Relaxed surfaces of BeZnO2 (I-42d)

Miller indices refer to the conventional cell with roughly a = 4.3 Å, c = 7.6 Å. A slab's termination, or an adsorbate's site, needn't be the most stable one. Unless it was free, the lattice is the bulk crystal's, which may come from another functional.

A (102) slab (16 Be, 32 O and 16 Zn atoms), relaxed in r2SCAN:
64
Lattice="4.256 0 0 0 11.6236 0 0 0 24.4433" pbc="T T F"
O 1.225 3.231 7.012
O 0.855 0.053 7.122
Zn 1.964 1.543 7.232
O 1.421 5.9 7.218
Zn 1.948 10.174 7.285
Be 1.959 4.495 7.447
O 1.06 8.54 7.354
Be 1.949 7.308 7.482
Zn 0.023 2.9 8.527
Zn 0.002 5.845 8.537
O 3.182 7.46 8.471
O 3.452 10.163 8.539
Be 0.015 11.608 8.522
O 2.997 4.366 8.644
Be 4.248 8.71 8.555
O 3.226 1.26 8.709
O 1.084 0.083 9.835
Be 2.149 1.347 10.023
O 1.353 2.798 10.028
Zn 2.152 10.061 10.045
Be 2.15 4.254 10.089
Zn 2.121 7.159 10.131
O 0.804 8.623 10.056
O 1.072 5.507 10.235
O 3.206 4.342 11.349
O 2.952 1.239 11.466
Zn 0.02 2.697 11.463
Be 0.02 5.597 11.513
O 3.478 7.054 11.53
Be 0.016 8.51 11.502
Zn 0.024 11.414 11.457
O 3.21 9.769 11.67
O 1.082 8.592 12.773
Be 2.148 1.141 12.93
Be 2.144 9.851 12.941
O 1.35 11.308 12.914
Zn 2.148 4.041 12.981
O 0.824 5.499 12.977
Zn 2.152 6.947 12.987
O 1.078 2.396 13.095
O 3.2 1.231 14.208
Zn 4.249 11.202 14.312
Be 0.022 2.484 14.354
O 3.481 3.939 14.415
Be 0.021 5.39 14.42
Zn 0.024 8.301 14.398
O 2.932 9.738 14.387
O 3.212 6.655 14.608
O 1.098 5.478 15.735
O 0.869 2.372 15.799
Zn 2.13 0.893 15.906
Zn 2.151 3.838 15.916
Be 2.143 6.754 15.922
O 1.324 8.198 15.905
Be 2.12 9.652 15.889
O 1.054 10.901 15.972
Be 4.087 2.242 16.997
Be 4.077 11.054 16.962
O 3.188 9.822 17.089
O 3.549 0.837 17.226
Zn 4.092 5.195 17.211
Zn 4.076 8.187 17.158
O 2.983 6.685 17.321
O 3.353 3.507 17.431

A (103) slab (20 Be, 40 O and 20 Zn atoms), relaxed in r2SCAN with the first 30 atoms held:
80
Lattice="7.8069 0 0 2.3202 8.1897 0 0 0 25.1525" pbc="T T F"
Be 1.692 3.944 10.614
Be 2.853 8.039 10.614
O 1.978 0.545 11.033
O 3.138 4.64 11.033
Zn 4.436 3.167 11.175
Zn 5.596 7.262 11.175
O 6.169 4.056 11.455
O 7.33 8.151 11.455
Zn 7.179 2.39 11.735
Zn 8.339 6.484 11.735
O 1.25 2.964 11.877
O 2.41 7.058 11.877
Be 2.116 1.612 12.296
Be 3.276 5.707 12.296
O 3.705 1.994 12.576
O 4.865 6.088 12.576
Be 4.859 0.835 12.857
Be 6.019 4.93 12.857
O 6.305 1.531 13.276
O 7.465 5.626 13.276
Zn 7.602 0.058 13.417
Zn 8.762 4.153 13.417
O 1.529 0.947 13.698
O 2.689 5.042 13.698
Zn 3.699 3.376 13.978
Zn 4.859 7.47 13.978
O 5.576 3.95 14.119
O 6.736 8.044 14.119
Be 6.442 2.598 14.538
Be 7.602 6.693 14.538
O 5.841 2.606 6.849
Zn 7.391 3.748 7.05
O 9.016 4.703 7.324
Zn 6.227 0.843 7.357
O 0.329 0.937 7.524
Be 2.366 3.892 8.022
O 3.889 4.099 8.089
Be 3.56 8.047 8.105
O 5.104 8.149 8.132
Be 5.176 3.151 8.264
Be 6.246 7.277 8.625
O 7.758 7.749 8.607
Zn 8.965 6.159 8.697
O 6.607 3.716 8.905
Zn 7.887 2.203 9.018
O 2.908 7.077 9.183
O 1.83 3.022 9.254
Zn 2.918 1.427 9.421
Zn 4.03 5.48 9.418
O 4.77 1.963 9.582
O 5.913 6.107 9.624
Be 5.608 0.657 10.075
Be 6.792 4.747 10.074
O 8.372 5.135 10.319
O 7.174 0.977 10.362
O 8.029 2.94 14.789
O 9.18 7.122 14.836
Be 1.392 1.847 15.075
Be 2.507 5.964 15.079
O 3.97 6.688 15.547
O 2.794 2.496 15.558
Zn 4.129 1.081 15.737
Zn 5.201 5.16 15.718
O 6.975 5.983 15.882
O 5.912 1.804 15.987
Zn 8.028 4.363 16.127
O 2.105 4.972 16.225
Zn 6.921 0.106 16.463
O 0.975 0.828 16.575
Be 4.357 7.84 16.562
Be 3.018 3.731 16.849
O 4.585 3.887 16.986
Be 5.828 2.999 17.059
Be 7.007 6.98 17.114
O 5.8 7.96 17.077
O 7.179 3.434 17.639
Zn 0.932 2.34 17.808
O 8.403 7.075 17.818
Zn 9.284 5.407 18.092
O 2.199 3.631 18.29
